Relaxed crystal structures

LiInS2 (Pna21), relaxed in r2SCAN+rVV10:
{"group": "Pna2_1", "cell": {"a": 6.901, "b": 8.047, "c": 6.492}, "sites": [["Li", "4a", 0.0852, 0.6239, 0], ["In", "4a", 0.082, 0.1257, 0.0023], ["S", "4a", 0.0817, 0.1289, 0.3834], ["S", "4a", 0.0819, 0.6221, 0.3738]]}

LiInS2 (Pna21), relaxed in PBE0:
{"group": "Pna2_1", "cell": {"a": 6.929, "b": 8.09, "c": 6.521}, "sites": [["Li", "4a", 0.0853, 0.6242, 0], ["In", "4a", 0.0809, 0.1257, 0.0019], ["S", "4a", 0.0805, 0.1273, 0.3812], ["S", "4a", 0.0836, 0.6236, 0.3758]]}

NaInS2 (R-3m), relaxed in r2SCAN+rVV10:
{"group": "R-3m", "cell": {"a": 3.806, "c": 19.761}, "sites": [["Na", "3a", 0, 0, 0], ["In", "3b", 0, 0, 0.5], ["S", "6c", 0, 0, 0.2406]]}

InAlS2 (C2/c), relaxed in r2SCAN+rVV10:
{"group": "C2/c", "cell": {"a": 10.19, "b": 10.179, "c": 15.192, "beta": 94.9}, "sites": [["In", "8f", 0.445, 0.1867, 0.1033], ["In", "8f", 0.257, 0.1143, 0.619], ["Al", "8f", 0.39, 0.2201, 0.8353], ["Al", "8f", 0.1351, 0.0334, 0.3368], ["S", "4e", 0, 0.9039, 0.25], ["S", "4e", 0, 0.4157, 0.25], ["S", "8f", 0.2375, 0.3946, 0.0776], ["S", "8f", 0.2549, 0.1606, 0.2526], ["S", "8f", 0.4695, 0.3353, 0.573]]}

Cs7In7Al2S16 (P1), relaxed in r2SCAN+rVV10:
{"group": "P1", "cell": {"a": 7.857, "b": 7.718, "c": 16.233, "alpha": 96.64, "beta": 99, "gamma": 89.72}, "sites": [["In", "1a", 0.29, 0.645, 0.12], ["Cs", "1a", 0.276, 0.71, 0.4068], ["Cs", "1a", 0.6878, 0.3511, 0.9144], ["Cs", "1a", 0.5947, 0.2884, 0.6297], ["Cs", "1a", 0.0954, 0.2769, 0.6261], ["Cs", "1a", 0.6851, 0.8474, 0.9174], ["Cs", "1a", 0.7756, 0.723, 0.4125], ["Cs", "1a", 0.1786, 0.1506, 0.121], ["Al", "1a", 0.1677, 0.5892, 0.8585], ["In", "1a", 0.3604, 0.7886, 0.6878], ["Al", "1a", 0.7052, 0.4097, 0.182], ["In", "1a", 0.5064, 0.2093, 0.3505], ["In", "1a", -0.0004, 0.2118, 0.3491], ["In", "1a", 0.7103, 0.9161, 0.185], ["In", "1a", 0.8696, 0.7898, 0.6872], ["In", "1a", 0.171, 0.0874, 0.857], ["S", "1a", -0.003, 0.9228, 0.2679], ["S", "1a", 0.8822, 0.0759, 0.7712], ["S", "1a", 0.4864, 0.4438, 0.2578], ["S", "1a", 0.3818, 0.5549, 0.7798], ["S", "1a", 0.6509, 0.6279, 0.0965], ["S", "1a", 0.2835, 0.2461, 0.4424], ["S", "1a", 0.1946, 0.3757, 0.9456], ["S", "1a", 0.5848, 0.7548, 0.5956], ["S", "1a", -0.032, 0.4493, 0.2588], ["S", "1a", 0.4688, 0.9227, 0.2656], ["S", "1a", 0.9047, 0.5553, 0.7786], ["S", "1a", 0.4036, 0.0751, 0.7713], ["S", "1a", 0.0846, 0.7687, 0.5901], ["S", "1a", 0.1956, 0.8431, 0.9462], ["S", "1a", 0.7843, 0.232, 0.4465], ["S", "1a", 0.6785, 0.1561, 0.0946]]}

LiCuIn2S4 (I-4), relaxed in r2SCAN+rVV10:
{"group": "I-4", "cell": {"a": 5.561, "c": 11.18}, "sites": [["Li", "2a", 0, 0, 0], ["Cu", "2c", 0, 0.5, 0.25], ["In", "2b", 0, 0, 0.5], ["In", "2d", 0, 0.5, 0.75], ["S", "8g", 0.2306, 0.2572, 0.1283]]}

K7In7Al2S16 (P1), relaxed in r2SCAN+rVV10:
{"group": "P1", "cell": {"a": 7.702, "b": 7.615, "c": 14.741, "alpha": 95.05, "beta": 96.81, "gamma": 90.12}, "sites": [["In", "1a", 0.29, 0.648, 0.113], ["K", "1a", 0.4166, 0.6768, 0.3803], ["K", "1a", 0.7711, 0.3651, 0.8886], ["K", "1a", 0.7204, 0.345, 0.6245], ["K", "1a", 0.2214, 0.3329, 0.6229], ["K", "1a", 0.7733, 0.8645, 0.8898], ["K", "1a", 0.9128, 0.6864, 0.3849], ["K", "1a", 0.357, 0.1492, 0.1188], ["Al", "1a", 0.2772, 0.6131, 0.8521], ["In", "1a", 0.4746, 0.8171, 0.6565], ["Al", "1a", 0.8646, 0.4067, 0.1554], ["In", "1a", 0.6636, 0.2095, 0.3476], ["In", "1a", 0.1556, 0.2032, 0.3536], ["In", "1a", 0.8623, 0.9123, 0.1644], ["In", "1a", 0.9824, 0.8155, 0.6588], ["In", "1a", 0.2697, 0.1095, 0.8434], ["S", "1a", 0.1462, 0.9173, 0.2633], ["S", "1a", 0.9831, 0.1029, 0.7489], ["S", "1a", 0.6372, 0.4398, 0.2378], ["S", "1a", 0.4975, 0.5838, 0.764], ["S", "1a", 0.8754, 0.6331, 0.0646], ["S", "1a", 0.4345, 0.2677, 0.4498], ["S", "1a", 0.3076, 0.3891, 0.9447], ["S", "1a", 0.7066, 0.7559, 0.5578], ["S", "1a", 0.127, 0.432, 0.2426], ["S", "1a", 0.6226, 0.9199, 0.2605], ["S", "1a", 1.0114, 0.5853, 0.7688], ["S", "1a", 0.51, 0.1047, 0.7455], ["S", "1a", 0.2033, 0.7782, 0.5517], ["S", "1a", 0.3088, 0.8671, 0.9447], ["S", "1a", 0.9303, 0.2562, 0.4565], ["S", "1a", 0.8452, 0.1532, 0.0621]]}

InBS3 (R-3c), relaxed in r2SCAN+rVV10:
{"group": "R-3c", "cell": {"a": 6.011, "c": 18.658}, "sites": [["In", "6b", 0, 0, 0], ["B", "6a", 0, 0, 0.25], ["S", "18e", 0.3005, 0, 0.25]]}
